Relaxed surfaces of KScO2 (R-3m)

Miller indices refer to the conventional cell with roughly a = 3.2 Å, c = 18.4 Å. A slab's termination, or an adsorbate's site, needn't be the most stable one. Unless it was free, the lattice is the bulk crystal's, which may come from another functional.

A (10-14) slab (7 K, 14 O and 7 Sc atoms), relaxed in r2SCAN+rVV10:
28
Lattice="3.2026 0 0 0 7.1158 0 0 0 30.2277" pbc="T T F"
K 1.601 2.718 7.665
O 0 4.968 7.868
O 0 0.602 8.231
Sc 1.601 6.251 8.173
O 1.601 6.379 10.184
Sc 0 0.724 10.357
K 0 4.176 10.363
O 1.601 2.085 10.583
O 0 0.719 12.511
K 1.601 5.676 12.731
Sc 1.601 2.116 12.751
O 0 3.524 12.974
O 1.601 2.148 14.887
K 0 0 15.114
Sc 0 3.558 15.114
O 1.601 4.968 15.341
O 0 3.592 17.253
K 1.601 1.44 17.497
Sc 1.601 4.999 17.477
O 0 6.397 17.717
O 1.601 5.031 19.645
K 0 2.939 19.865
Sc 0 6.392 19.871
O 1.601 0.737 20.044
O 0 6.514 21.997
Sc 1.601 0.864 22.054
O 0 2.147 22.36
K 1.601 4.398 22.563

A (10-17) slab (14 K, 28 O and 14 Sc atoms), relaxed in r2SCAN+rVV10:
56
Lattice="6.4053 0 0 -1.6013 8.8793 0 0 0 28.8529" pbc="T T F"
K 4.805 8.37 7.578
O -0.037 6.755 8.618
O 3.24 6.758 8.618
Sc 1.602 5.421 8.917
O 0.013 4.036 8.995
O 3.189 4.05 9.005
Sc 4.805 5.343 8.992
K 1.633 1.974 9.501
K 4.768 1.952 9.508
O -0.001 0.017 10.383
O 3.203 0.019 10.476
Sc 0.009 7.522 10.597
Sc 3.194 7.519 10.598
O 1.601 6.072 10.826
O 4.805 6.055 10.874
K 0.014 4.006 11.628
K 3.189 4.012 11.635
O 1.6 2.035 12.357
O 4.805 2.04 12.351
Sc 0 0.633 12.504
Sc 3.202 0.627 12.51
O -0.01 8.094 12.661
O 3.212 8.093 12.665
K 1.599 6.078 13.48
K 4.806 6.08 13.486
O 3.2 4.05 14.281
O 0.002 4.053 14.294
Sc 1.602 2.633 14.43
Sc 4.803 2.638 14.423
O -0.002 1.219 14.559
O 3.205 1.222 14.572
K -0.002 8.07 15.367
K 3.205 8.073 15.373
O 1.592 6.057 16.188
O 4.814 6.057 16.192
Sc 0 4.638 16.349
Sc 3.203 4.645 16.343
O 1.6 3.231 16.502
O 4.805 3.236 16.496
K -0.014 1.265 17.224
K 3.216 1.259 17.218
O -0.001 8.096 17.979
O 3.203 8.079 18.027
Sc 1.61 6.632 18.255
Sc 4.795 6.629 18.256
O 3.202 5.253 18.377
O 0.001 5.254 18.47
K 1.637 3.32 19.345
K 4.772 3.298 19.352
O 3.217 1.222 19.848
O -0.013 1.236 19.858
Sc 3.202 8.729 19.936
Sc -0.001 8.808 19.861
O 1.564 7.393 20.234
O 4.841 7.395 20.235
K -0.001 5.781 21.275

A (10-11) slab (12 K, 24 O and 12 Sc atoms), relaxed in r2SCAN+rVV10:
48
Lattice="6.3543 0 0 1.6142 6.1986 0 0 0 32.0123" pbc="T T F"
K 2.234 6.041 7.205
O 2.527 0.951 8.417
O 3.336 4.141 8.434
Sc 3.824 2.318 9.242
Sc 4.713 5.387 9.305
O 4.751 0.429 9.892
O 5.511 3.515 9.938
K 0.731 1.491 10.315
K 1.533 4.539 10.339
O 3.17 2.474 11.15
O 3.996 5.587 11.175
Sc 4.003 0.618 11.913
Sc 4.798 3.708 11.917
O 5.547 1.865 12.641
O 6.356 4.963 12.638
K 1.6 2.89 13.219
K 2.41 5.994 13.215
O 3.216 0.819 13.884
O 4.016 3.916 13.893
Sc 4.785 2.063 14.645
Sc 5.593 5.163 14.64
O 5.559 0.207 15.384
O 6.367 3.307 15.382
K 1.615 1.233 16.004
K 2.421 4.335 16.008
O 4.023 2.261 16.63
O 4.831 5.361 16.629
Sc 4.796 0.405 17.372
Sc 5.604 3.505 17.367
O 6.373 1.652 18.119
O 7.173 4.749 18.128
K 2.435 2.678 18.793
K 3.24 5.773 18.797
O 4.034 0.605 19.374
O 4.843 3.703 19.371
Sc 5.591 1.86 20.096
Sc 6.386 4.95 20.099
O 1.653 6.18 20.837
O 0.865 3.094 20.862
K 2.502 1.029 21.673
K 3.304 4.077 21.697
O 4.879 2.053 22.074
O 5.639 5.139 22.12
Sc 5.677 0.181 22.708
Sc 6.565 3.25 22.771
O 0.699 1.427 23.578
O 1.509 4.617 23.596
K 3.416 5.725 24.807

A (0001) slab (6 K, 12 O and 6 Sc atoms), relaxed in r2SCAN+rVV10:
24
Lattice="3.2026 0 0 0 5.5472 0 0 0 33.7981" pbc="T T F"
K 0 0.081 8.052
O 1.601 4.665 9.702
O 0 1.815 9.779
Sc 0 3.672 10.761
Sc 1.601 0.938 10.87
O 1.601 2.795 11.887
O 0 5.529 11.921
K 0 1.858 13.868
K 1.601 4.613 13.851
O 1.601 0.925 15.81
O 0 3.698 15.814
Sc 0 0 16.899
Sc 1.601 2.774 16.899
O 0 1.85 17.984
O 1.601 4.622 17.988
K 1.601 0.934 19.947
K 0 3.689 19.93
O 0 0.018 21.877
O 1.601 2.753 21.911
Sc 1.601 4.609 22.928
Sc 0 1.876 23.037
O 0 3.732 24.02
O 1.601 0.882 24.097
K 0 5.467 25.746

A (10-14) slab (10 K, 20 O and 10 Sc atoms), relaxed in r2SCAN+rVV10 with the first 10 atoms held:
40
Lattice="3.2026 0 0 0 7.1158 0 0 0 37.3365" pbc="T T F"
O 1.601 4.967 15.339
O 0 3.59 17.258
K 1.601 1.441 17.483
Sc 1.601 4.999 17.483
O 0 6.408 17.709
O 1.601 5.032 19.628
K 0 2.883 19.853
Sc 0 6.441 19.853
O 1.601 0.734 20.078
O 0 6.473 21.998
K 1.601 2.719 7.662
O 0 4.97 7.87
O 0 0.604 8.231
Sc 1.601 6.253 8.174
O 1.601 6.38 10.185
Sc 0 0.725 10.357
K 0 4.177 10.364
O 1.601 2.086 10.584
O 0 0.719 12.512
K 1.601 5.675 12.73
Sc 1.601 2.116 12.752
O 0 3.523 12.974
O 1.601 2.148 14.889
Sc 0 3.561 15.113
K 0 7.113 15.112
Sc 1.601 0.763 22.223
K 1.601 4.327 22.225
O 0 2.176 22.448
O 1.601 0.801 24.362
Sc 0 2.208 24.585
K 0 5.765 24.607
O 1.601 3.605 24.824
O 0 2.239 26.753
K 1.601 0.148 26.973
Sc 1.601 3.6 26.98
O 0 5.06 27.151
O 1.601 3.721 29.105
Sc 0 5.187 29.163
O 1.601 6.47 29.467
K 0 1.605 29.675
